Relaxed point defects in Sr5Mo2N7 (P-1)

Each is one defect in a periodic cell, named by the atoms that it adds and removes. Nearby atoms may have rearranged, and its site needn't be the most stable one. Unless it was free, the lattice is the bulk crystal's, which may come from another functional.

One interstitial Mo atom (Mo9N28Sr20, charge +2, atomic moments summing to 1.6 μB), loosely relaxed in r2SCAN:
57
Lattice="-1.0329 5.2986 -8.3477 5.345 -3.9435 -8.3931 -6.5275 -9.2768 0.0222" pbc="T T T"
Sr 3.338 -1.038 -13.813
Sr -1.163 -4.293 -13.232
N 1.26 -2.965 -13.161
Mo 0.697 1.012 -13.218
N -0.002 -6.558 -12.976
N -3.383 -5.398 -12.23
Sr -2.286 -7.597 -11.881
Mo -4.009 -3.727 -11.795
Mo 2.464 -3.448 -11.803
N 1.836 0.452 -11.841
N -2.458 -2.675 -11.75
N 3.965 -2.378 -11.721
Sr -0.104 -1.479 -11.293
Sr 0.832 -5.802 -10.669
Sr 1.129 2.785 -10.502
N -4.817 -3.674 -10.092
N 1.59 -3.337 -10.128
N -0.84 -8.661 -9.869
Sr -3.15 -1.391 -9.793
Sr 2.893 -0.753 -9.766
N -1.095 0.436 -9.781
Mo 1.302 -8.55 -9.633
N -3.349 -7.044 -8.894
Sr 3.713 -4.239 -8.891
Sr -2.746 -4.392 -8.663
Mo -1.587 -7.331 -8.566
Mo -1.793 1.843 -8.557
N -0.723 3.312 -8.582
N -0.639 -5.757 -8.459
N -1.621 -11.322 -8.164
N -5.05 -0.756 -8.161
Mo -0.608 -9.786 -8.143
Mo -0.567 -0.483 -8.071
N -1.562 -2.042 -7.944
Sr -5.995 -3.693 -7.772
N 1.215 -0.737 -7.781
Sr 0.481 -3.502 -7.747
N -1.186 -8.382 -6.876
Sr -5.116 -7.17 -6.867
Sr 1.28 -6.9 -6.816
N -1.322 0.841 -6.831
N 2.629 -4.397 -6.538
N -3.792 -4.532 -6.39
Sr -3.432 -10.785 -6.162
Sr -3.371 -1.316 -6.127
Sr -2.076 -6.458 -5.373
N -6.193 -5.423 -4.959
N 0.228 -5.383 -4.963
N -4.152 -8.385 -4.764
Mo -4.712 -4.338 -4.788
Sr -0.035 -0.371 -4.812
N 1.083 -2.594 -4.515
N -2.297 -1.233 -3.738
Sr -1.28 -3.585 -3.433
N -3.658 -4.923 -3.244
Sr -5.557 -6.957 -2.917
N -2.609 -3.269 -0.821

One interstitial Mo atom (Mo9N28Sr20, charge +4), loosely relaxed in r2SCAN:
57
Lattice="-1.0329 5.2986 -8.3477 5.345 -3.9435 -8.3931 -6.5275 -9.2768 0.0222" pbc="T T T"
N 0.502 -4.681 -15.896
Mo 1.754 -3.337 -15.25
Sr 3.316 -0.811 -13.781
N 1.311 -2.835 -13.492
Sr -1.034 -4.335 -13.138
N 0.071 -6.662 -12.961
N -3.33 -5.29 -12.13
Mo 2.477 -3.554 -11.943
N 1.911 0.517 -11.926
Sr -2.186 -7.497 -11.834
N -2.479 -2.513 -11.707
N 3.921 -2.463 -11.748
Sr -0.165 -1.413 -11.344
Sr 1.162 -6.558 -10.579
Sr 1.184 2.893 -10.51
N 1.557 -3.474 -10.359
N -4.909 -3.483 -10.148
Sr -3.51 -0.971 -9.899
N -0.818 -8.771 -9.798
Sr 2.884 -0.631 -9.807
N -1.076 0.504 -9.773
N -3.405 -7.215 -8.954
Sr -2.722 -4.413 -9.011
Sr 3.781 -4.11 -8.886
N -0.668 -5.853 -8.772
Mo -1.626 -7.411 -8.602
Mo -1.692 1.883 -8.466
N -0.701 3.403 -8.451
N 2.779 -7.236 -8.438
N -1.556 -2.149 -8.333
Mo -0.629 -0.586 -8.165
N -1.457 -11.153 -8.052
Mo -0.378 -9.703 -8.087
Sr 0.522 -3.522 -8.058
Sr -5.94 -3.661 -7.775
N 1.122 -0.842 -7.805
N -1.072 -8.335 -6.873
Sr -5.03 -7.103 -6.928
Sr 0.907 -6.447 -6.886
N -1.59 0.571 -6.873
N -3.842 -4.605 -6.579
N 2.581 -4.185 -6.595
Sr -3.354 -10.67 -6.169
Sr -2.967 -2.225 -6.091
Sr -2.115 -6.404 -5.379
N -4.071 -8.34 -4.859
N -6.202 -5.522 -4.936
N 0.212 -5.171 -4.926
Mo -4.701 -4.449 -4.885
Mo 1.768 -4.127 -4.889
Sr 0.083 -0.283 -4.805
N 1.144 -2.464 -4.438
N -2.221 -1.301 -3.81
Mo -2.961 -8.894 -3.46
N -3.476 -4.905 -3.54
Sr -1.061 -3.571 -3.436
Sr -5.574 -6.864 -2.871

One interstitial Mo atom (Mo9N28Sr20, charge +6), loosely relaxed in r2SCAN:
57
Lattice="-1.0329 5.2986 -8.3477 5.345 -3.9435 -8.3931 -6.5275 -9.2768 0.0222" pbc="T T T"
Sr -1.605 -7.835 -15.402
Sr 3.275 -1.161 -13.662
Sr -1.025 -4.244 -13.267
Mo 0.925 1.17 -13.251
N 1.307 -2.939 -13.147
N -0.053 -6.597 -12.931
N -3.167 -5.162 -12.173
N -2.415 -2.395 -11.858
Sr -2.253 -7.589 -11.787
N 1.914 0.524 -11.828
Mo 2.305 -3.51 -11.67
N 3.792 -2.4 -11.453
Sr -0.081 -1.283 -11.406
Sr 1.164 -6.442 -10.602
Sr -5.21 -6.296 -10.4
N 1.185 -3.628 -10.153
Sr -1.544 -4.239 -9.948
N -4.353 -3.611 -9.894
N -0.762 -8.815 -9.819
N -1.139 0.388 -9.78
Sr 2.801 -0.673 -9.678
Sr 3.651 -4.325 -9.089
N -3.31 -7.304 -8.889
Mo -1.525 -7.469 -8.557
N -0.522 -5.935 -8.496
Mo -1.651 1.832 -8.493
N -0.565 3.315 -8.516
N -1.767 -11.17 -8.165
Mo -0.496 -9.94 -8.199
Mo -3.945 -3.002 -8.219
N -2.133 -2.251 -8.18
Mo -0.817 -0.678 -8.135
N -5.11 -1.56 -7.927
N 0.906 -0.986 -7.785
Sr 0.493 -3.624 -7.571
Sr -5.095 -7.108 -6.986
N -0.979 -8.472 -6.921
Sr 1.385 -6.898 -6.909
N -4.162 -4.269 -6.895
N -1.416 0.657 -6.83
N 2.972 -4.156 -6.509
Sr -3.43 -10.625 -6.156
Sr -3.307 -1.103 -5.949
Sr -1.911 -6.281 -5.557
N 0.416 -5.179 -5.16
Mo -4.71 -4.269 -4.975
N -6.168 -5.423 -4.949
Sr -0.023 -0.299 -4.781
N -4.116 -8.322 -4.704
N 1.284 -2.442 -4.487
N -3.363 -4.712 -3.827
N -2.299 -1.229 -3.658
Mo -2.831 -8.806 -3.479
Sr -0.952 -3.426 -3.533
Sr -5.676 -6.851 -2.925
Sr -2.574 -5.732 -1.677
N -2.348 -3.096 -0.543

One interstitial Mo atom (Mo9N28Sr20, charge -2, atomic moments summing to 1.4 μB), loosely relaxed in r2SCAN:
57
Lattice="-1.0329 5.2986 -8.3477 5.345 -3.9435 -8.3931 -6.5275 -9.2768 0.0222" pbc="T T T"
N 0.343 -4.555 -15.895
Sr 3.319 -1.033 -13.728
Sr -0.905 -4.297 -13.366
N 1.46 -3.019 -13.363
Mo 0.735 1.081 -13.23
N 0.037 -6.656 -12.943
N -3.308 -5.34 -12.217
Sr -2.209 -7.568 -11.895
Mo 2.473 -3.58 -11.853
N 1.903 0.463 -11.896
N -2.45 -2.541 -11.751
N 3.997 -2.504 -11.69
Sr -0.178 -1.482 -11.284
Sr 1.111 -6.609 -10.556
Sr 1.172 2.88 -10.498
N -4.825 -3.559 -10.158
N 1.58 -3.309 -10.227
N -0.972 -8.743 -9.902
N -1.029 0.442 -9.876
Sr -3.591 -1.007 -9.769
Sr 2.889 -0.809 -9.793
N -3.476 -7.141 -8.851
Sr -2.709 -4.401 -8.886
Sr 3.762 -4.327 -8.918
N -0.658 -5.865 -8.775
N 2.828 -7.167 -8.684
Mo -1.61 1.861 -8.651
Mo -1.687 -7.432 -8.604
N -0.514 3.442 -8.507
Mo -0.497 -9.775 -8.194
N -1.646 -2.218 -8.217
N -1.574 -11.282 -8.134
Mo -0.774 -0.537 -8.084
Sr 0.496 -3.46 -7.989
Sr -5.952 -3.663 -7.831
N 1.043 -0.859 -7.735
Mo -3.403 0.729 -7.121
N -1.112 -8.288 -6.904
Sr -5.273 -7.175 -6.931
Sr 0.972 -6.583 -6.936
N -1.199 0.959 -6.762
N -3.817 -4.535 -6.554
N 2.576 -4.273 -6.578
Sr -3.375 -10.693 -6.206
Sr -3.175 -1.987 -6.068
Sr -2.149 -6.442 -5.406
N -6.201 -5.5 -4.961
N 0.219 -5.282 -4.952
Mo -4.698 -4.442 -4.888
N -4.07 -8.362 -4.838
Sr 0.002 -0.327 -4.841
N 1.137 -2.54 -4.459
N -2.254 -1.379 -3.699
Mo -2.908 -8.943 -3.481
N -3.51 -4.96 -3.528
Sr -1.118 -3.635 -3.499
Sr -5.568 -6.883 -2.89

One interstitial Mo atom (Mo9N28Sr20, charge -4), loosely relaxed in r2SCAN:
57
Lattice="-1.0329 5.2986 -8.3477 5.345 -3.9435 -8.3931 -6.5275 -9.2768 0.0222" pbc="T T T"
Sr 1.163 -2.801 -15.506
Sr 3.283 -1.061 -13.774
Sr -1.119 -4.311 -13.264
N 1.251 -3.18 -13.083
N -0.044 -6.576 -12.749
N -3.417 -5.344 -12.244
N 1.813 0.281 -11.981
Sr -2.332 -7.562 -11.853
Mo 2.486 -3.631 -11.791
N 3.985 -2.511 -11.804
N -2.54 -2.586 -11.679
Sr -0.168 -1.48 -11.443
Sr 1.153 2.783 -10.639
Sr 1.015 -6.352 -10.386
N -4.939 -3.599 -10.163
N 1.682 -3.473 -10.108
N -0.854 0.489 -9.9
N -1.348 -8.803 -9.77
Sr -3.605 -1.02 -9.774
Sr 2.915 -0.862 -9.804
N -3.559 -6.845 -8.864
Sr -2.782 -4.29 -8.767
Sr 3.788 -4.296 -8.83
Mo -1.49 1.927 -8.686
Mo -1.81 -7.264 -8.586
N -0.427 3.425 -8.605
N -0.71 -5.554 -8.464
N -1.634 -11.311 -8.226
Mo -0.587 -9.751 -8.193
Mo -0.598 -0.508 -8.156
N -1.656 -2.027 -8.12
Sr 0.587 -3.412 -7.911
Sr -5.978 -3.552 -7.824
N 1.166 -0.812 -7.78
N -5.133 -1.129 -7.693
N -0.432 -8.037 -6.997
Sr -5.172 -7.07 -6.928
N -1.321 0.904 -6.921
Mo 0.036 -6.156 -6.742
N 2.928 -3.995 -6.497
N -3.895 -4.368 -6.415
Sr -3.368 -10.776 -6.24
Sr -3.311 -1.791 -6.063
Sr -2.39 -6.415 -5.255
Mo 1.776 -4.33 -5.056
N -0.057 -5.322 -4.968
N -6.303 -5.414 -4.923
Sr -0.002 -0.382 -4.884
N -4.171 -8.335 -4.819
Mo -4.798 -4.338 -4.767
N 1.012 -2.65 -4.616
N -2.226 -1.385 -3.775
Mo -3.027 -8.969 -3.456
Sr -1.153 -3.626 -3.497
N -3.668 -4.971 -3.412
Sr -5.653 -6.856 -2.856
N -2.168 -3.007 -0.825

One interstitial Mo atom (Mo9N28Sr20, charge +3, atomic moments summing to 0.8 μB), loosely relaxed in r2SCAN:
57
Lattice="-1.0329 5.2986 -8.3477 5.345 -3.9435 -8.3931 -6.5275 -9.2768 0.0222" pbc="T T T"
Sr 3.331 -1.029 -13.803
Sr -1.168 -4.306 -13.236
N 1.256 -2.971 -13.153
Mo 0.712 1.014 -13.22
N -0.007 -6.571 -12.947
N -3.387 -5.411 -12.238
Sr -2.294 -7.597 -11.868
Mo -4.009 -3.743 -11.8
Mo 2.465 -3.452 -11.801
N -2.456 -2.695 -11.755
N 1.838 0.45 -11.836
N 3.967 -2.383 -11.736
Sr -0.106 -1.482 -11.3
Sr 0.795 -5.759 -10.635
Sr 1.133 2.787 -10.509
N -4.818 -3.69 -10.094
N 1.598 -3.32 -10.118
N -0.746 -8.596 -9.857
Sr -3.14 -1.424 -9.792
Sr 2.863 -0.768 -9.764
N -1.139 0.433 -9.794
Mo 1.346 -8.531 -9.713
N -3.341 -7.048 -8.892
Sr 3.71 -4.235 -8.896
Mo -1.583 -7.316 -8.554
Sr -2.75 -4.386 -8.65
Mo -1.829 1.816 -8.576
N -0.755 3.275 -8.631
N -0.656 -5.741 -8.423
N -1.585 -11.301 -8.212
Mo -0.566 -9.776 -8.17
N -5.023 -0.726 -8.191
Mo -0.582 -0.487 -8.076
N -1.56 -2.039 -7.914
Sr -6.003 -3.71 -7.797
N 1.199 -0.707 -7.768
Sr 0.489 -3.494 -7.722
N -1.165 -8.387 -6.888
Sr -5.115 -7.205 -6.875
N -1.357 0.877 -6.864
Sr 1.257 -6.905 -6.796
N 2.652 -4.396 -6.535
N -3.809 -4.497 -6.366
Sr -3.42 -10.782 -6.171
Sr -3.399 -1.32 -6.117
Sr -2.079 -6.478 -5.363
N 0.232 -5.371 -4.966
N -6.183 -5.428 -4.92
N -4.152 -8.387 -4.763
Mo -4.721 -4.339 -4.771
Sr -0.039 -0.378 -4.834
N 1.088 -2.594 -4.526
N -2.3 -1.238 -3.733
Sr -1.225 -3.573 -3.515
N -3.613 -4.952 -3.208
Sr -5.563 -7.021 -2.892
N -2.69 -3.235 -0.735

One interstitial Mo atom (Mo9N28Sr20, charge +1, atomic moments summing to 0.8 μB), loosely relaxed in r2SCAN:
57
Lattice="-1.0329 5.2986 -8.3477 5.345 -3.9435 -8.3931 -6.5275 -9.2768 0.0222" pbc="T T T"
Sr 3.337 -1.042 -13.808
Sr -1.148 -4.271 -13.201
N 1.272 -2.966 -13.162
Mo 0.69 1.009 -13.22
N -0.013 -6.528 -12.989
N -3.391 -5.38 -12.219
Sr -2.268 -7.581 -11.865
Mo 2.464 -3.465 -11.801
N 1.838 0.448 -11.849
N -2.467 -2.646 -11.738
N 3.966 -2.396 -11.713
Sr -0.089 -1.477 -11.286
Sr 0.911 -5.908 -10.648
Sr 1.137 2.786 -10.506
N -4.83 -3.654 -10.103
N 1.582 -3.379 -10.135
N -0.91 -8.759 -9.884
Sr -3.172 -1.347 -9.794
Sr 2.957 -0.733 -9.765
N -1.073 0.424 -9.781
Mo 1.218 -8.647 -9.556
N -3.314 -7.049 -8.927
Sr 3.716 -4.233 -8.875
Sr -2.744 -4.4 -8.698
Mo -1.535 -7.329 -8.576
Mo -1.792 1.834 -8.553
N -0.726 3.317 -8.608
N -0.633 -5.718 -8.477
N -1.664 -11.334 -8.123
Mo -0.648 -9.773 -8.077
N -5.068 -0.776 -8.072
Mo -0.554 -0.485 -8.077
N -1.56 -2.041 -7.964
Sr -6.002 -3.653 -7.779
Sr 0.481 -3.51 -7.772
N 1.231 -0.746 -7.806
Sr -5.099 -7.148 -6.886
Sr 1.286 -6.909 -6.854
N -1.23 -8.369 -6.835
N -1.295 0.836 -6.823
N 2.616 -4.395 -6.54
N -3.794 -4.52 -6.429
Sr -3.439 -10.784 -6.159
Sr -3.356 -1.325 -6.127
Sr -2.078 -6.435 -5.384
N -6.212 -5.406 -4.981
N 0.221 -5.383 -4.951
N -4.154 -8.372 -4.777
Mo -4.718 -4.311 -4.822
Sr -0.031 -0.36 -4.8
N 1.082 -2.593 -4.512
N -2.284 -1.248 -3.74
Mo -2.981 -9.003 -3.451
Sr -1.28 -3.595 -3.417
N -3.68 -4.83 -3.295
Sr -5.551 -6.912 -2.949
N -2.592 -3.354 -0.788

One interstitial Mo atom (Mo9N28Sr20, charge +5, atomic moments summing to 0.8 μB), loosely relaxed in r2SCAN:
57
Lattice="-1.0329 5.2986 -8.3477 5.345 -3.9435 -8.3931 -6.5275 -9.2768 0.0222" pbc="T T T"
Sr -1.557 -7.814 -15.426
Sr 3.281 -1.156 -13.668
Sr -1.025 -4.257 -13.273
Mo 0.92 1.171 -13.242
N 1.296 -2.928 -13.147
N -0.043 -6.604 -12.941
N -3.167 -5.172 -12.174
N -2.411 -2.399 -11.864
Sr -2.241 -7.59 -11.79
N 1.917 0.519 -11.827
Mo 2.307 -3.512 -11.681
N 3.798 -2.406 -11.465
Sr -0.089 -1.285 -11.401
Sr 1.155 -6.442 -10.603
Sr -5.204 -6.273 -10.394
N 1.203 -3.622 -10.153
Sr -1.574 -4.193 -9.912
N -4.413 -3.598 -9.935
N -0.786 -8.803 -9.829
N -1.144 0.397 -9.785
Sr 2.807 -0.677 -9.675
Sr 3.648 -4.318 -9.074
N -3.322 -7.305 -8.875
Mo -1.531 -7.461 -8.562
N -0.524 -5.924 -8.506
Mo -1.651 1.833 -8.5
N -0.569 3.324 -8.528
N -1.76 -11.181 -8.183
Mo -0.485 -9.939 -8.205
Mo -3.942 -3.05 -8.206
N -2.104 -2.229 -8.131
Mo -0.81 -0.686 -8.132
N -5.116 -1.547 -7.949
N 0.915 -1.002 -7.757
Sr 0.48 -3.618 -7.564
Sr -5.1 -7.105 -6.975
N -0.976 -8.469 -6.927
Sr 1.372 -6.897 -6.908
N -4.106 -4.346 -6.865
N -1.41 0.697 -6.833
N 2.963 -4.153 -6.502
Sr -3.419 -10.629 -6.16
Sr -3.294 -1.073 -6
Sr -1.931 -6.285 -5.557
N 0.407 -5.173 -5.155
Mo -4.699 -4.284 -4.97
N -6.169 -5.43 -4.948
Sr -0.023 -0.301 -4.808
N -4.127 -8.323 -4.714
N 1.285 -2.443 -4.474
N -3.363 -4.727 -3.801
N -2.306 -1.231 -3.679
Mo -2.834 -8.811 -3.482
Sr -0.967 -3.431 -3.533
Sr -5.662 -6.866 -2.91
Sr -2.578 -5.757 -1.65
N -2.357 -3.091 -0.537

One interstitial Mo atom (Mo9N28Sr20, charge -1, atomic moments summing to 0.8 μB), loosely relaxed in r2SCAN:
57
Lattice="-1.0329 5.2986 -8.3477 5.345 -3.9435 -8.3931 -6.5275 -9.2768 0.0222" pbc="T T T"
N 0.342 -4.582 -15.91
Sr 3.313 -1.038 -13.731
N 1.478 -3.06 -13.387
Sr -0.91 -4.303 -13.342
Mo 0.734 1.083 -13.228
N 0.038 -6.666 -12.951
N -3.32 -5.334 -12.197
Sr -2.208 -7.564 -11.905
Mo 2.479 -3.59 -11.856
N 1.907 0.458 -11.901
N -2.453 -2.536 -11.748
N 4 -2.509 -11.698
Sr -0.174 -1.481 -11.276
Sr 1.097 -6.62 -10.56
Sr 1.205 2.874 -10.521
N -4.836 -3.539 -10.157
N 1.573 -3.302 -10.239
N -0.966 -8.738 -9.891
N -1.006 0.457 -9.852
Sr -3.562 -1.008 -9.796
Sr 2.881 -0.797 -9.786
N -3.478 -7.15 -8.864
Sr -2.708 -4.398 -8.9
Sr 3.758 -4.267 -8.919
N 2.827 -7.163 -8.671
N -0.665 -5.861 -8.75
Mo -1.688 -7.426 -8.605
Mo -1.585 1.881 -8.616
N -0.552 3.453 -8.584
Mo -0.482 -9.764 -8.163
N -1.635 -2.213 -8.205
N -1.554 -11.27 -8.127
Mo -0.761 -0.548 -8.092
Sr 0.5 -3.462 -7.996
Sr -5.949 -3.66 -7.831
N 1.043 -0.842 -7.711
Mo -3.454 0.722 -7.155
N -1.144 -8.315 -6.906
Sr -5.227 -7.205 -6.93
Sr 0.958 -6.556 -6.929
N -1.275 0.917 -6.776
N -3.812 -4.529 -6.56
N 2.575 -4.268 -6.577
Sr -3.38 -10.701 -6.198
Sr -3.17 -1.982 -6.045
Sr -2.143 -6.444 -5.412
N -6.201 -5.512 -4.987
N 0.226 -5.283 -4.939
Mo -4.698 -4.448 -4.899
N -4.071 -8.36 -4.842
Sr 0.013 -0.329 -4.846
N 1.137 -2.539 -4.456
N -2.244 -1.392 -3.668
Mo -2.916 -8.932 -3.479
N -3.513 -4.96 -3.534
Sr -1.11 -3.644 -3.476
Sr -5.574 -6.865 -2.878

One interstitial Mo atom (Mo9N28Sr20, charge -3, atomic moments summing to 0.8 μB), loosely relaxed in r2SCAN:
57
Lattice="-1.0329 5.2986 -8.3477 5.345 -3.9435 -8.3931 -6.5275 -9.2768 0.0222" pbc="T T T"
Sr 1.169 -2.814 -15.505
Sr 3.293 -1.049 -13.778
Sr -1.12 -4.318 -13.267
N 1.248 -3.172 -13.084
N -0.043 -6.584 -12.756
N -3.418 -5.343 -12.229
N 1.815 0.292 -12.001
Sr -2.313 -7.552 -11.842
Mo 2.482 -3.622 -11.79
N 3.979 -2.501 -11.801
N -2.546 -2.57 -11.686
Sr -0.177 -1.494 -11.429
Sr 1.164 2.799 -10.63
Sr 1.027 -6.36 -10.406
N -4.933 -3.593 -10.161
N 1.676 -3.454 -10.112
N -0.847 0.491 -9.895
N -1.343 -8.818 -9.769
Sr -3.611 -1.023 -9.778
Sr 2.912 -0.848 -9.796
N -3.545 -6.864 -8.863
Sr -2.783 -4.286 -8.77
Sr 3.786 -4.291 -8.846
Mo -1.482 1.94 -8.679
Mo -1.794 -7.276 -8.595
N -0.418 3.431 -8.62
N -0.713 -5.558 -8.495
N -1.649 -11.311 -8.205
Mo -0.6 -9.766 -8.179
Mo -0.596 -0.505 -8.16
N -1.659 -2.013 -8.124
Sr 0.576 -3.417 -7.916
Sr -5.985 -3.561 -7.809
N 1.16 -0.816 -7.778
N -5.146 -1.128 -7.683
N -0.44 -8.023 -6.995
Sr -5.161 -7.085 -6.926
N -1.308 0.908 -6.925
Mo 0.041 -6.163 -6.777
N 2.853 -4.023 -6.533
N -3.884 -4.372 -6.414
Sr -3.38 -10.796 -6.221
Sr -3.309 -1.797 -6.05
Sr -2.389 -6.403 -5.258
N -0.048 -5.313 -4.986
Mo 1.762 -4.335 -5.036
N -6.293 -5.424 -4.932
Sr -0.005 -0.382 -4.878
N -4.168 -8.337 -4.817
Mo -4.793 -4.344 -4.771
N 1.023 -2.647 -4.596
N -2.224 -1.377 -3.766
Mo -3.025 -8.964 -3.455
Sr -1.149 -3.628 -3.491
N -3.663 -4.969 -3.411
Sr -5.654 -6.856 -2.849
N -2.158 -3.009 -0.816

One interstitial N atom (Mo8N29Sr20, charge +1), loosely relaxed in r2SCAN:
57
Lattice="-1.0329 5.2986 -8.3477 5.345 -3.9435 -8.3931 -6.5275 -9.2768 0.0222" pbc="T T T"
N 0.119 -4.881 -16.321
Sr 3.377 -0.998 -13.728
Mo 0.717 0.945 -13.268
Sr -1.17 -4.295 -13.185
N 1.176 -3.019 -13.097
N 0 -6.538 -12.966
N -3.396 -5.325 -12.178
Sr -2.212 -7.545 -11.889
N 1.899 0.428 -11.905
Mo 2.413 -3.553 -11.805
N 3.926 -2.442 -11.669
N -2.557 -2.531 -11.587
Sr -0.163 -1.56 -11.31
Sr 1.019 -6.305 -10.632
Sr 1.204 2.778 -10.535
N -5.039 -3.679 -10.19
N 1.549 -3.562 -10.149
N -1.141 -8.781 -9.833
Sr -3.527 -0.787 -9.813
Sr 2.965 -0.806 -9.837
N -0.926 0.502 -9.782
Sr -2.761 -4.295 -8.882
Sr 3.736 -4.221 -8.884
N -3.458 -6.965 -8.784
N -0.636 -5.84 -8.682
Mo -1.709 1.911 -8.658
Mo -1.685 -7.34 -8.561
N -0.629 3.371 -8.393
Mo -0.623 -9.778 -8.151
N -1.602 -2.018 -8.113
Mo -0.515 -0.559 -8.128
N -1.71 -11.258 -8.026
N 1.184 -1.066 -7.986
Sr 0.448 -3.665 -7.843
Sr -5.992 -3.599 -7.794
N -2.22 1.021 -7.019
N -1.137 -8.335 -6.878
Sr 1.434 -7.135 -6.946
Sr -5.14 -7.01 -6.84
N -0.896 0.681 -6.656
N 2.625 -4.482 -6.582
N -3.789 -4.393 -6.549
Sr -3.473 -10.766 -6.152
Sr -3.385 -1.426 -6.149
Sr -2.079 -6.449 -5.396
N -6.17 -5.395 -4.986
N 0.249 -5.449 -4.991
Mo -4.669 -4.299 -4.903
N -4.122 -8.354 -4.84
N 1.105 -2.642 -4.575
Sr 0.086 -0.33 -4.485
N -2.255 -1.283 -3.837
Sr -1.219 -3.582 -3.629
N -3.531 -4.876 -3.534
Mo -3.024 -8.935 -3.438
Sr -5.552 -6.739 -2.903
N -2.258 -2.925 -0.972

One interstitial N atom (Mo8N29Sr20, charge -1), loosely relaxed in r2SCAN:
57
Lattice="-1.0329 5.2986 -8.3477 5.345 -3.9435 -8.3931 -6.5275 -9.2768 0.0222" pbc="T T T"
N 0.089 -4.96 -16.297
Sr 3.336 -1.094 -13.785
Sr -1.106 -4.295 -13.165
N 1.265 -3.032 -13.189
Mo 0.779 1 -13.232
N 0.004 -6.589 -12.872
N -3.342 -5.301 -12.198
Sr -2.216 -7.564 -11.891
N 1.932 0.437 -11.861
Mo 2.408 -3.56 -11.788
N -2.485 -2.513 -11.679
N 3.95 -2.502 -11.728
Sr -0.162 -1.466 -11.201
Sr 1.152 -6.472 -10.528
Sr 1.243 2.862 -10.544
N -4.882 -3.57 -10.165
N 1.547 -3.387 -10.145
Sr 2.995 -0.841 -9.874
N -1.091 -8.796 -9.843
Sr -3.487 -0.865 -9.774
N -1.186 0.446 -9.81
Sr -2.71 -4.316 -8.854
Sr 3.697 -4.288 -8.884
N -3.395 -6.921 -8.804
N 3.012 -6.892 -8.75
N -0.526 3.436 -8.746
Mo -1.646 -7.351 -8.564
N -0.57 -5.861 -8.626
Mo -1.579 1.935 -8.572
Mo -0.626 -9.818 -8.155
N -1.681 -2.097 -8.193
N -1.711 -11.305 -8.077
N 1.301 -0.699 -8.047
Mo -0.479 -0.462 -8.041
Sr -5.975 -3.641 -7.855
Sr 0.44 -3.564 -7.771
N -1.164 -8.375 -6.876
Sr -5.129 -7.087 -6.885
Sr 1.289 -7.026 -6.882
N -0.996 1.052 -6.858
N -1.124 -1.93 -6.79
N -3.835 -4.41 -6.533
N 2.69 -4.326 -6.531
Sr -3.462 -10.716 -6.177
Sr -3.438 -1.515 -6.116
Sr -2.07 -6.41 -5.404
N -6.203 -5.433 -4.978
N 0.292 -5.391 -5.012
Mo -4.693 -4.342 -4.877
Sr -0.164 -0.464 -4.893
N -4.111 -8.336 -4.828
N 1.191 -2.603 -4.496
N -2.343 -1.349 -3.664
Sr -1.117 -3.6 -3.591
Mo -2.963 -8.902 -3.461
N -3.512 -4.898 -3.524
Sr -5.558 -6.866 -2.943

One interstitial N atom (Mo8N29Sr20, charge -3), loosely relaxed in r2SCAN:
57
Lattice="-1.0329 5.2986 -8.3477 5.345 -3.9435 -8.3931 -6.5275 -9.2768 0.0222" pbc="T T T"
Sr 3.346 -1.105 -13.743
Sr -1.098 -4.317 -13.17
Mo 0.806 0.94 -13.177
N 1.234 -3.048 -13.108
N 0.032 -6.602 -12.9
N -3.323 -5.364 -12.238
Sr -2.214 -7.601 -11.879
N -2.557 -2.575 -11.8
N 1.958 0.4 -11.797
Mo 2.404 -3.501 -11.694
N 3.951 -2.437 -11.663
Sr -0.28 -1.517 -11.052
Sr 1.221 -6.576 -10.536
Sr 1.176 2.763 -10.466
N -4.943 -3.666 -10.216
N 1.603 -3.265 -10.038
Sr -3.395 -0.788 -9.855
N -1.053 -8.829 -9.843
Sr 2.934 -0.842 -9.776
N -1.089 0.483 -9.735
Sr -2.682 -4.269 -8.937
N -1.523 -2.128 -8.859
N -3.372 -6.99 -8.811
Sr 3.68 -4.386 -8.842
N 2.987 -7.015 -8.715
N -0.544 -5.887 -8.677
Mo -1.611 -7.376 -8.582
N -0.529 3.352 -8.587
Mo -1.586 1.817 -8.47
Mo -0.582 -9.856 -8.156
N -1.676 -11.338 -8.053
Sr -5.945 -3.691 -7.885
N -5.211 -1.064 -7.941
Mo -0.551 -0.627 -7.895
N 1.278 -0.641 -7.885
Sr 0.331 -3.532 -7.724
N -1.097 -8.382 -6.893
Sr -5.16 -7.232 -6.937
Sr 1.296 -7.024 -6.844
N -1.188 0.936 -6.73
N -3.819 -4.445 -6.578
N 2.739 -4.374 -6.474
N -0.952 -1.906 -6.29
Sr -3.511 -10.829 -6.173
Sr -3.317 -1.382 -6.111
Sr -2.101 -6.476 -5.428
N -6.202 -5.452 -4.98
N 0.288 -5.405 -5.032
N -4.123 -8.379 -4.877
Mo -4.688 -4.36 -4.93
Sr -0.058 -0.348 -4.716
N 1.283 -2.659 -4.432
Sr -1.186 -3.406 -4.228
N -3.502 -4.911 -3.594
Mo -2.995 -8.979 -3.511
N -2.353 -1.296 -3.469
Sr -5.534 -6.842 -2.928
